Relaxed structures from a DFT study of an O vacancy holding one H in amorphous InGaZnO4 of low density (5.53 g/cm³)

They can include metastable forms and reference structures, such as a clean host or a free molecule. Learned potentials proposed many of the starting structures, and made any amorphous part.

A periodic cell (Ga24HIn24O95Zn24, charge -1), relaxed in HSE06:
168
Lattice="13.19 0 0 0 13.19 0 0 0 13.19" pbc="T T T"
O 1.654 3.614 0.002
In 8.069 4.665 0.097
O 5.841 10.992 0.074
O 5.745 0.808 0.222
Zn 8.592 7.619 0.23
O 11.411 11.695 0.328
In 11.41 4.694 0.356
Ga 3.103 7.108 0.387
O 0.346 0.718 0.5
O 4.442 3.632 0.627
Zn 12.213 7.892 0.554
O 9.96 1.185 0.736
O 10.198 8.633 0.663
Ga 5.725 9.302 0.711
Zn 9.527 12.463 0.868
O 4.606 7.868 1.064
O 7.457 2.968 1.226
Zn 11.796 1.287 1.437
O 7.616 6.341 1.489
O 9.742 4.672 1.627
O 0.799 11.175 1.631
Zn 1.404 4.444 1.738
O 3.37 12.772 1.712
O 2.394 6.217 1.796
Ga 12.203 11.386 1.936
Zn 1.499 13.072 1.906
O 12.741 4.774 2.019
In 6.495 1.227 2.09
O 0 7.912 2.192
O 9.078 11.155 2.305
In 9.179 2.68 2.441
Ga 4.237 3.679 2.432
O 6.429 9.055 2.434
In 5.894 6.983 2.55
In 9.628 9.115 2.725
O 11.615 12.872 2.877
O 11.232 2.525 2.981
O 2.536 3.51 3.001
O 8.279 0.944 3.133
O 5.192 5.112 3.075
Ga 1.414 7.102 3.062
O 11.552 10.141 3.144
O 6.039 12.612 3.052
In 8.997 6.024 3.174
O 5.371 2.491 3.342
Ga 4.244 12.37 3.254
O 0.897 0.87 3.49
Ga 11.984 4.153 3.553
Zn 13.085 9.151 3.762
In 7.998 12.181 3.761
O 4.162 10.686 3.917
Zn 12.261 1.13 4.047
O 8.316 4.015 4.039
Ga 5.786 9.834 3.99
Ga 6.513 4.441 4.237
O 10.749 5.335 4.237
O 1.748 8.59 4.173
O 1.174 5.896 4.429
O 6.99 6.384 4.354
Zn 10.964 11.649 4.379
O 3.641 0.417 4.457
Zn 1.743 4.089 4.657
O 7.259 10.519 4.763
Ga 1.97 0.986 4.901
O 13.055 3.438 4.913
O 5.031 8.399 4.885
Zn 3.171 9.46 5.139
In 4.78 1.935 5.311
Zn 11.231 6.752 5.284
O 12.438 8.173 5.415
O 9.373 12.14 5.402
H 9.931 9.528 5.468
O 5.782 3.672 5.735
O 11.658 1.24 5.84
O 2.567 2.614 5.82
Ga 6.246 7.372 5.807
O 12.204 11.204 5.784
Zn 0.841 7.073 5.895
Zn 9.099 3.823 6.116
O 1.614 13.133 6.34
Ga 12.288 2.84 6.502
O 7.724 8.151 6.6
In 8.345 10.208 6.552
In 11.506 9.475 6.735
In 10.046 0.37 6.779
O 8.037 5.253 6.847
O 2.749 10.416 6.849
O 4.892 0.655 6.931
O 8.834 2.074 6.933
O 10.957 3.963 7.029
O 5.346 6.516 7.12
O 10.53 6.844 7.087
Zn 6.183 4.78 7.279
In 0.093 12.066 7.266
O 0.04 5.8 7.404
O 1.925 7.661 7.356
Ga 8.693 6.827 7.466
In 3.282 12.528 7.453
Ga 2.075 2.859 7.641
O 6.756 11.028 7.616
O 0.295 2.422 7.88
Ga 11.52 5.476 7.93
Ga 1.808 9.347 8.014
O 9.902 9.74 8.003
O 0.002 10.01 8.075
O 2.454 4.533 8.21
Zn 6.993 12.735 8.269
O 8.969 12.748 8.334
O 11.736 13.119 8.306
Zn 5.087 1.895 8.47
Ga 1.566 6.159 8.457
O 3.104 1.749 8.73
O 5.481 3.814 8.835
In 8.363 2.128 8.942
Zn 5.04 7.273 8.852
Zn 5.504 10.343 8.852
O 1.394 12.587 8.937
O 4.121 11.613 9.102
O 6.609 1.092 9.225
O 8.822 7.231 9.25
In 13.183 0.955 9.464
O 8.316 4.1 9.512
O 3.266 6.681 9.506
Zn 3.864 4.766 9.571
Ga 9.907 8.767 9.556
O 11.285 5.357 9.751
O 5.787 8.791 9.77
O 1.893 9.275 9.903
In 10.268 12.621 9.948
O 11.638 8.192 9.96
Ga 6.654 4.467 10.185
O 6.06 6.16 10.155
O 0.808 6.567 10.189
In 12.947 9.855 10.28
O 9.341 1.234 10.478
O 11.119 10.852 10.452
In 2.623 11.657 10.541
Ga 2.946 1.787 10.582
Zn 9.507 5.227 10.583
Ga 12.235 6.611 10.719
In 7.306 7.734 10.787
O 1.124 1.969 10.901
Ga 2.296 7.505 10.861
O 3.734 3.386 11.004
O 8.933 9.222 11.033
O 11.834 0.618 11.076
O 3.447 0.274 11.402
O 0.692 11.439 11.408
O 6.7 3.883 11.884
O 8.497 6.318 11.949
In 10.349 1.994 12.034
O 9.845 4.002 12.174
O 3.229 5.988 12.15
In 10.489 10.118 12.33
Zn 7.515 10.632 12.334
O 9.014 11.708 12.319
Zn 12.687 12.62 12.344
O 12.63 9.303 12.436
O 3.168 10.912 12.428
O 12.02 6.36 12.52
Ga 0.597 2.251 12.642
Ga 3.264 4.223 12.557
O 2.11 8.264 12.553
Zn 5.849 2.571 12.842
O 7.055 8.703 12.76
O 12.092 2.804 13.01
In 1.332 10.169 13.066
In 4.372 12.492 13.09

A periodic cell (Ga24HIn24O95Zn24, charge +1), relaxed in r2SCAN:
168
Lattice="13.19 0 0 0 13.19 0 0 0 13.19" pbc="T T T"
In 8.12 4.641 0.046
O 1.742 3.547 0.061
O 5.682 0.888 0.248
Zn 8.636 7.616 0.222
In 11.468 4.671 0.277
O 11.399 11.679 0.315
Ga 3.144 7.129 0.394
O 0.362 0.692 0.511
Zn 12.254 7.867 0.53
O 10.243 8.627 0.627
O 9.961 1.191 0.685
O 4.549 3.872 0.666
Ga 5.775 9.388 0.671
Zn 9.522 12.479 0.741
O 4.686 7.888 0.985
O 7.447 3.007 1.278
Zn 11.822 1.284 1.399
O 7.694 6.339 1.496
O 9.799 4.607 1.558
O 0.778 11.165 1.682
O 3.377 12.785 1.725
Zn 1.473 4.428 1.771
O 2.519 6.204 1.838
Ga 12.172 11.391 1.943
Zn 1.508 13.049 1.92
O 12.806 4.772 1.964
In 6.51 1.215 2.091
O 0.098 7.972 2.129
O 9.022 11.193 2.131
In 9.246 2.613 2.362
O 6.397 9.153 2.433
Ga 4.307 3.88 2.469
In 5.962 7.05 2.491
In 9.62 9.18 2.639
O 11.287 2.505 2.933
O 11.577 12.86 2.901
Ga 1.451 7.099 3.038
O 2.64 3.589 3.071
In 9.083 5.909 3.105
O 6.057 12.604 3.064
O 8.281 0.973 3.194
O 11.536 10.14 3.163
O 5.402 5.201 3.257
Ga 4.247 12.404 3.269
O 5.441 2.584 3.377
O 0.895 0.885 3.47
Ga 12.064 4.122 3.5
Zn 13.112 9.174 3.73
In 8.061 12.156 3.719
Zn 12.26 1.12 4.044
O 8.369 4.039 4.039
Ga 5.792 9.916 4.025
O 4.151 10.737 3.959
Ga 6.553 3.988 4.134
O 10.817 5.31 4.171
O 1.764 8.562 4.227
O 7.265 6.996 4.315
H 7.821 7.798 4.283
O 3.649 0.484 4.449
O 1.105 5.884 4.39
Zn 11.071 11.654 4.45
Zn 1.746 4.107 4.708
O 7.356 10.48 4.767
Ga 1.948 0.991 4.903
O 13.076 3.39 4.9
O 5.015 8.51 4.977
Zn 3.181 9.503 5.181
Zn 11.396 6.631 5.275
O 12.453 8.163 5.349
In 4.731 1.942 5.414
O 9.418 12.031 5.421
O 11.614 1.2 5.829
O 5.927 3.565 5.81
Zn 0.97 7.165 5.819
O 2.555 2.615 5.852
O 12.185 11.028 5.857
Ga 6.239 7.594 5.96
Zn 9.12 3.856 6.152
O 1.59 13.106 6.321
Ga 12.255 2.807 6.48
O 8.099 5.391 6.734
O 7.778 8.339 6.665
In 10.012 0.323 6.845
In 8.257 10.506 6.751
O 8.842 2.072 6.938
In 11.717 9.249 6.926
O 2.823 10.436 6.899
O 4.914 0.644 7.018
O 10.966 4.008 6.973
O 10.615 6.93 7.047
Zn 6.284 4.83 7.249
O 5.411 6.552 7.16
O 0.059 5.857 7.343
O 1.989 7.677 7.341
In 0.057 12.047 7.275
Ga 8.76 6.947 7.444
O 6.459 11.143 7.534
In 3.252 12.552 7.507
Ga 2.019 2.853 7.671
O 9.932 9.682 7.818
O 0.24 2.396 7.881
Ga 11.556 5.5 7.904
Ga 1.935 9.343 8.071
O 0.118 9.983 8.126
O 2.429 4.528 8.214
O 8.827 12.427 8.224
Zn 6.79 12.836 8.221
O 11.641 13.065 8.311
Ga 1.573 6.177 8.43
Zn 5.053 1.975 8.52
O 3.083 1.75 8.743
O 5.484 3.891 8.806
In 8.3 2.268 8.925
Zn 5.037 7.289 8.904
Zn 5.412 10.376 8.91
O 1.34 12.587 8.951
O 8.887 7.292 9.243
O 4.102 11.696 9.193
O 6.594 1.171 9.259
O 8.286 4.256 9.415
In 13.098 0.928 9.48
O 3.276 6.671 9.495
Ga 9.954 8.893 9.524
Zn 3.845 4.765 9.562
O 11.307 5.335 9.714
O 11.671 8.174 9.826
O 5.818 8.825 9.756
O 1.982 9.27 9.954
In 10.109 12.509 9.971
Ga 6.634 4.533 10.186
O 0.819 6.584 10.162
O 9.402 1.266 10.294
O 6.028 6.216 10.254
In 13.004 9.813 10.293
O 11.071 10.699 10.29
Zn 9.523 5.292 10.529
Ga 2.913 1.796 10.599
In 2.595 11.659 10.599
Ga 12.241 6.615 10.667
In 7.342 7.768 10.781
O 1.081 1.987 10.884
Ga 2.318 7.466 10.893
O 3.764 3.382 11.02
O 8.9 9.301 10.98
O 11.771 0.507 11.087
O 0.676 11.414 11.446
O 3.364 0.298 11.475
O 6.789 3.804 11.826
In 10.369 1.973 11.94
O 8.535 6.331 11.937
O 9.877 3.991 12.084
O 3.199 6.01 12.133
O 9.093 11.806 12.094
Zn 7.59 10.66 12.198
In 10.533 10.107 12.288
O 12.619 9.28 12.402
Zn 12.709 12.62 12.371
O 12.03 6.374 12.474
O 3.18 10.891 12.491
Ga 3.293 4.25 12.564
O 2.073 8.242 12.591
Ga 0.644 2.231 12.656
O 7.136 8.742 12.78
Zn 5.821 2.637 12.858
O 12.118 2.762 12.974
In 1.335 10.145 13.126
In 4.379 12.504 13.094
O 5.929 11.059 13.154

A periodic cell (Ga24HIn24O95Zn24, charge +1), relaxed in HSE06:
168
Lattice="13.19 0 0 0 13.19 0 0 0 13.19" pbc="T T T"
In 8.127 4.628 0.034
O 1.738 3.558 0.056
Zn 8.652 7.614 0.199
O 5.688 0.882 0.255
In 11.468 4.669 0.276
O 11.408 11.674 0.312
Ga 3.144 7.142 0.396
O 0.362 0.705 0.504
Zn 12.255 7.875 0.526
O 10.244 8.643 0.626
O 9.967 1.184 0.688
O 4.536 3.864 0.661
Ga 5.781 9.37 0.67
Zn 9.532 12.463 0.751
O 4.707 7.863 0.972
O 7.456 2.997 1.265
Zn 11.821 1.285 1.405
O 9.797 4.591 1.542
O 7.71 6.33 1.484
O 0.782 11.17 1.645
O 3.382 12.773 1.716
Zn 1.471 4.453 1.759
O 2.501 6.235 1.836
Ga 12.185 11.395 1.936
Zn 1.512 13.055 1.914
O 12.796 4.755 1.957
In 6.51 1.216 2.089
O 0.069 7.946 2.151
O 9.035 11.195 2.174
In 9.24 2.604 2.355
O 6.377 9.136 2.437
Ga 4.307 3.877 2.461
In 5.985 7.033 2.466
In 9.638 9.181 2.64
O 11.272 2.514 2.935
O 11.603 12.868 2.893
O 2.641 3.612 3.06
In 9.073 5.878 3.081
Ga 1.443 7.106 3.053
O 6.058 12.616 3.065
O 8.276 0.967 3.178
O 5.409 5.197 3.233
O 11.544 10.158 3.164
Ga 4.253 12.402 3.259
O 5.439 2.583 3.362
O 0.903 0.878 3.482
Ga 12.046 4.137 3.496
Zn 13.095 9.156 3.732
In 8.048 12.161 3.727
Zn 12.266 1.144 4.04
O 8.356 4.035 4.012
Ga 5.785 9.907 4.023
O 4.153 10.74 3.954
Ga 6.547 3.983 4.119
O 10.819 5.358 4.13
O 1.749 8.567 4.23
O 7.249 6.983 4.305
H 7.827 7.765 4.28
O 3.654 0.492 4.423
O 1.113 5.89 4.399
Zn 11.062 11.674 4.434
Zn 1.735 4.102 4.694
O 7.325 10.506 4.779
Ga 1.959 0.974 4.906
O 13.056 3.399 4.892
O 5.012 8.524 4.995
Zn 3.175 9.502 5.174
Zn 11.321 6.682 5.273
In 4.718 1.94 5.4
O 12.425 8.188 5.38
O 9.405 12.031 5.428
O 11.614 1.203 5.829
O 2.548 2.605 5.845
O 5.905 3.556 5.786
Zn 0.929 7.149 5.838
Ga 6.231 7.587 5.949
O 12.163 11.098 5.88
Zn 9.113 3.839 6.23
O 1.613 13.08 6.314
Ga 12.259 2.806 6.478
O 7.782 8.32 6.636
O 8.072 5.369 6.747
In 8.254 10.47 6.728
In 10.03 0.313 6.843
In 11.725 9.328 6.917
O 2.827 10.426 6.906
O 4.871 0.652 6.998
O 8.862 2.05 6.989
O 10.976 3.999 6.981
O 10.581 6.889 7.05
Zn 6.241 4.82 7.233
O 5.411 6.561 7.161
In 0.07 12.082 7.287
O 0.052 5.86 7.359
Ga 8.739 6.927 7.438
O 1.961 7.682 7.352
In 3.268 12.526 7.491
O 6.522 11.128 7.598
Ga 2.029 2.857 7.665
O 9.931 9.663 7.807
O 0.251 2.398 7.871
Ga 11.552 5.498 7.905
Ga 1.922 9.345 8.075
O 0.117 10.021 8.125
O 2.423 4.537 8.194
O 8.889 12.442 8.251
Zn 6.889 12.807 8.284
O 11.667 13.098 8.315
Ga 1.567 6.18 8.439
Zn 5.063 1.949 8.509
O 3.09 1.785 8.755
O 5.485 3.879 8.808
Zn 5.039 7.277 8.922
Zn 5.409 10.372 8.931
In 8.319 2.237 8.969
O 1.349 12.626 8.951
O 8.868 7.293 9.227
O 4.077 11.674 9.184
O 6.604 1.161 9.257
O 8.289 4.219 9.428
In 13.115 0.956 9.481
Zn 3.834 4.751 9.546
O 3.27 6.667 9.503
Ga 9.953 8.861 9.511
O 11.303 5.348 9.714
O 11.676 8.18 9.835
O 5.833 8.815 9.761
O 1.946 9.248 9.949
In 10.161 12.525 9.971
Ga 6.636 4.52 10.183
O 6.053 6.206 10.248
O 0.817 6.567 10.174
In 13.002 9.818 10.292
O 11.086 10.717 10.3
O 9.386 1.235 10.352
Zn 9.527 5.26 10.535
Ga 2.917 1.817 10.602
In 2.588 11.715 10.596
Ga 12.241 6.615 10.671
In 7.352 7.76 10.777
O 1.088 1.991 10.894
Ga 2.308 7.466 10.895
O 3.754 3.4 11.025
O 8.933 9.269 10.981
O 11.788 0.532 11.079
O 0.676 11.422 11.426
O 3.393 0.321 11.463
O 6.791 3.802 11.826
O 8.536 6.316 11.931
In 10.376 1.967 11.961
O 9.882 3.975 12.089
O 3.181 6.021 12.146
O 9.092 11.771 12.124
Zn 7.579 10.655 12.217
In 10.537 10.105 12.278
O 12.631 9.288 12.397
Zn 12.709 12.624 12.367
O 12.019 6.369 12.475
O 3.167 10.932 12.463
Ga 3.286 4.263 12.564
O 2.099 8.267 12.588
Ga 0.64 2.244 12.658
O 7.142 8.741 12.773
Zn 5.822 2.639 12.868
O 12.117 2.771 12.971
In 1.343 10.163 13.093
In 4.384 12.51 13.091
O 5.904 11.039 13.158

A periodic cell (Ga24HIn24O95Zn24, charge +1), relaxed in r2SCAN:
168
Lattice="13.19 0 0 0 13.19 0 0 0 13.19" pbc="T T T"
O 1.662 3.58 0.013
In 8.033 4.738 0.153
Zn 8.55 7.66 0.166
O 5.737 0.848 0.307
O 11.39 11.665 0.34
In 11.389 4.668 0.352
Ga 3.156 7.097 0.388
Zn 12.225 7.858 0.528
O 0.322 0.706 0.558
O 10.206 8.619 0.603
Ga 5.736 9.366 0.577
O 9.903 1.17 0.727
O 4.438 3.674 0.67
Zn 9.509 12.46 0.747
O 4.634 7.931 1.048
O 7.422 3.005 1.273
Zn 11.751 1.277 1.427
O 7.688 6.437 1.534
O 9.763 4.693 1.692
O 0.775 11.171 1.669
Zn 1.426 4.356 1.761
O 2.469 6.133 1.781
O 3.389 12.781 1.785
Zn 1.504 13.049 1.944
O 12.77 4.754 1.998
Ga 12.173 11.39 1.972
O 0.095 7.964 2.119
In 6.464 1.234 2.188
O 9.038 11.179 2.158
O 6.508 9.194 2.294
In 9.163 2.697 2.45
Ga 4.254 3.773 2.478
In 5.937 7.092 2.593
In 9.652 9.13 2.615
O 11.223 2.494 2.958
Ga 1.422 7.02 2.973
O 11.551 12.835 2.955
O 2.561 3.524 3.082
O 5.237 5.198 3.111
O 6.086 12.509 3.131
O 11.548 10.119 3.178
O 8.252 1.006 3.25
In 9.091 6.04 3.278
Ga 4.252 12.417 3.344
O 5.399 2.581 3.407
O 0.881 0.823 3.539
Ga 11.948 4.135 3.511
Zn 13.079 9.085 3.736
In 8.133 12.206 3.714
Ga 5.763 9.929 3.791
O 4.153 10.719 4.009
Zn 12.238 1.128 4.068
O 8.364 4.005 4.11
O 1.899 8.501 4.147
Ga 6.554 4.487 4.256
O 10.882 5.412 4.286
O 7.148 6.422 4.345
O 1.067 5.881 4.418
O 3.69 0.494 4.521
H 7.941 9.611 4.491
Zn 11.079 11.615 4.499
O 5.196 8.34 4.623
Zn 1.646 4.046 4.689
O 7.361 10.368 4.699
Ga 1.967 0.921 4.946
O 12.969 3.395 4.929
Zn 3.387 9.305 5.185
In 4.76 2.078 5.377
O 12.597 8.099 5.377
O 9.368 11.966 5.46
Zn 11.963 6.278 5.571
Zn 1.291 7.342 5.661
O 5.829 3.791 5.801
Ga 6.415 7.48 5.758
O 11.56 1.16 5.854
O 2.476 2.575 5.879
O 12.166 10.993 5.913
Zn 8.991 3.782 6.112
O 1.64 12.937 6.319
Ga 12.17 2.789 6.513
O 7.915 8.358 6.457
O 8.116 5.372 6.849
In 9.948 0.304 6.885
In 11.811 9.148 6.935
O 4.914 0.852 7.042
O 8.69 1.987 6.953
O 5.435 6.679 7.045
In 8.311 10.522 6.964
O 10.786 3.849 7.078
O 10.688 6.876 7.091
O 3.353 9.822 7.072
Zn 6.255 4.946 7.32
O 13.043 5.507 7.316
O 6.418 11.224 7.317
In 0.014 12.045 7.33
Ga 8.828 6.98 7.371
O 1.645 7.551 7.451
Ga 1.936 2.863 7.675
In 3.182 12.97 7.724
O 10.035 9.658 7.835
O 0.18 2.346 7.891
Ga 11.344 5.35 8.01
Ga 2.015 9.196 8.143
O 0.241 9.991 8.112
O 2.365 4.515 8.233
Zn 6.679 12.83 8.217
Zn 5.05 10.244 8.299
O 8.785 12.345 8.28
O 11.576 13.057 8.345
Ga 1.313 6.018 8.412
Zn 5.086 2.112 8.55
O 3.036 1.764 8.757
Zn 4.996 7.378 8.796
O 5.452 3.981 8.854
In 8.237 2.263 8.955
O 1.282 12.664 8.995
O 4.013 11.705 9.093
O 8.873 7.358 9.172
O 6.539 1.14 9.309
O 5.878 8.965 9.431
In 13 0.943 9.531
O 8.234 4.218 9.533
O 3.268 6.717 9.454
Ga 10.007 8.863 9.53
Zn 3.791 4.843 9.579
O 11.224 5.283 9.826
O 11.724 8.141 9.826
O 1.97 9.206 10.013
In 10.077 12.489 10.028
O 6.015 6.317 10.154
O 0.787 6.447 10.19
O 9.404 1.278 10.287
Ga 6.592 4.626 10.262
In 13.032 9.807 10.297
O 11.115 10.698 10.302
Ga 2.861 1.794 10.635
In 7.305 7.874 10.629
In 2.623 11.636 10.62
Zn 9.459 5.249 10.654
Ga 12.211 6.576 10.712
O 1.03 1.959 10.917
Ga 2.307 7.393 10.885
O 3.679 3.398 10.974
O 8.944 9.307 10.966
O 11.721 0.487 11.154
O 3.381 0.291 11.47
O 0.7 11.405 11.465
O 6.621 3.977 11.939
O 8.445 6.36 11.909
In 10.282 1.965 11.997
O 3.254 5.981 12.123
O 9.09 11.809 12.079
O 9.767 3.979 12.219
Zn 7.559 10.698 12.159
In 10.543 10.104 12.288
O 12.62 9.267 12.411
Zn 12.719 12.602 12.403
O 11.98 6.35 12.512
O 3.189 10.884 12.521
Ga 3.273 4.212 12.565
O 2.054 8.187 12.589
O 7.06 8.764 12.631
Ga 0.568 2.238 12.677
Zn 5.883 2.609 12.923
O 12.043 2.766 12.994
In 1.342 10.107 13.135
O 5.917 11.071 13.144
In 4.38 12.518 13.132

A periodic cell (Ga24HIn24O95Zn24, charge +1), relaxed in HSE06:
168
Lattice="13.19 0 0 0 13.19 0 0 0 13.19" pbc="T T T"
O 1.66 3.579 0.017
In 8.035 4.726 0.147
Zn 8.568 7.657 0.147
O 5.737 0.844 0.314
O 11.392 11.651 0.332
In 11.385 4.662 0.354
Ga 3.16 7.108 0.386
Zn 12.232 7.863 0.525
O 0.319 0.711 0.552
O 10.21 8.635 0.6
Ga 5.75 9.351 0.572
O 9.904 1.159 0.717
O 4.429 3.68 0.664
Zn 9.517 12.445 0.739
O 4.66 7.909 1.028
O 7.429 3.003 1.274
Zn 11.741 1.274 1.427
O 7.698 6.428 1.524
O 0.774 11.172 1.635
O 9.759 4.683 1.685
Zn 1.427 4.385 1.753
O 2.463 6.167 1.782
O 3.394 12.767 1.785
Zn 1.505 13.049 1.941
O 12.76 4.737 1.99
Ga 12.18 11.392 1.96
O 0.081 7.946 2.139
In 6.466 1.234 2.185
O 9.046 11.186 2.183
O 6.499 9.178 2.292
In 9.155 2.699 2.456
Ga 4.261 3.771 2.472
In 5.955 7.079 2.571
In 9.665 9.139 2.609
O 11.577 12.843 2.941
O 11.209 2.502 2.957
Ga 1.427 7.033 2.991
O 2.567 3.553 3.071
O 5.266 5.188 3.089
O 6.09 12.523 3.135
O 8.251 1.001 3.233
O 11.555 10.137 3.181
In 9.087 6.036 3.252
Ga 4.26 12.41 3.341
O 5.371 2.55 3.387
Ga 11.94 4.143 3.506
O 0.892 0.811 3.555
Zn 13.064 9.071 3.739
In 8.123 12.211 3.716
Ga 5.763 9.909 3.789
O 4.164 10.713 4.003
Zn 12.247 1.149 4.062
O 8.359 4.005 4.108
O 1.877 8.499 4.18
Ga 6.565 4.511 4.263
O 10.872 5.43 4.251
O 7.152 6.429 4.333
O 1.075 5.88 4.411
O 3.693 0.479 4.522
H 7.936 9.619 4.485
Zn 11.081 11.636 4.486
O 5.197 8.332 4.619
Zn 1.638 4.041 4.678
O 7.354 10.368 4.691
O 12.955 3.393 4.919
Ga 1.978 0.903 4.955
Zn 3.388 9.303 5.188
In 4.748 2.077 5.354
O 12.555 8.121 5.403
O 9.361 11.967 5.457
Zn 11.858 6.325 5.584
Zn 1.239 7.317 5.676
O 5.801 3.792 5.772
Ga 6.414 7.482 5.75
O 11.562 1.16 5.851
O 2.468 2.567 5.875
O 12.16 11.064 5.935
Zn 8.982 3.766 6.133
O 1.663 12.933 6.337
O 7.917 8.349 6.449
Ga 12.171 2.786 6.507
O 8.081 5.35 6.843
In 9.966 0.294 6.882
In 11.834 9.236 6.929
O 4.892 0.884 7.027
O 8.712 1.965 6.986
O 5.442 6.694 7.046
In 8.33 10.505 6.962
O 10.79 3.837 7.078
O 10.645 6.824 7.11
O 3.368 9.772 7.09
Zn 6.211 4.941 7.304
O 13.028 5.511 7.328
Ga 8.799 6.952 7.364
O 6.46 11.207 7.361
In 0.034 12.081 7.35
O 1.612 7.549 7.462
Ga 1.939 2.868 7.669
In 3.194 13.005 7.737
O 10.045 9.631 7.83
O 0.184 2.354 7.886
Ga 11.341 5.329 8.022
O 0.255 10.025 8.111
O 2.352 4.521 8.225
Ga 2.015 9.182 8.15
Zn 5.052 10.247 8.316
O 8.831 12.329 8.281
Zn 6.756 12.808 8.254
O 11.594 13.084 8.347
Ga 1.293 6.015 8.418
Zn 5.106 2.11 8.544
O 3.039 1.784 8.762
Zn 5.004 7.374 8.813
O 5.449 3.983 8.86
In 8.26 2.247 8.979
O 1.283 12.714 9.004
O 3.973 11.701 9.081
O 8.845 7.347 9.156
O 6.559 1.139 9.298
In 13.003 0.973 9.536
O 8.233 4.193 9.54
O 3.269 6.72 9.464
Ga 10.009 8.805 9.513
O 5.878 8.964 9.456
Zn 3.776 4.84 9.572
O 11.222 5.283 9.836
O 11.731 8.136 9.842
O 1.935 9.179 10.011
In 10.111 12.493 10.026
O 6.034 6.314 10.162
O 0.786 6.428 10.202
O 9.398 1.254 10.316
Ga 6.596 4.622 10.262
In 13.031 9.806 10.297
O 11.14 10.721 10.313
Ga 2.856 1.812 10.636
In 7.31 7.874 10.629
In 2.613 11.689 10.621
Zn 9.458 5.218 10.665
Ga 12.215 6.567 10.723
O 1.031 1.968 10.926
Ga 2.299 7.393 10.885
O 3.668 3.41 10.979
O 8.985 9.267 10.958
O 11.732 0.508 11.147
O 0.7 11.408 11.447
O 3.4 0.315 11.464
O 6.638 3.963 11.934
O 8.445 6.344 11.911
In 10.285 1.958 12.008
O 3.231 5.985 12.133
O 9.09 11.781 12.078
O 9.768 3.961 12.229
Zn 7.542 10.71 12.168
In 10.547 10.095 12.269
O 12.633 9.27 12.407
Zn 12.714 12.601 12.395
O 11.973 6.341 12.52
O 3.174 10.926 12.499
Ga 3.261 4.219 12.566
O 2.08 8.21 12.587
O 7.077 8.777 12.62
Ga 0.561 2.246 12.683
Zn 5.875 2.615 12.933
O 12.039 2.771 12.99
In 1.35 10.121 13.106
O 5.892 11.057 13.144
In 4.38 12.523 13.135
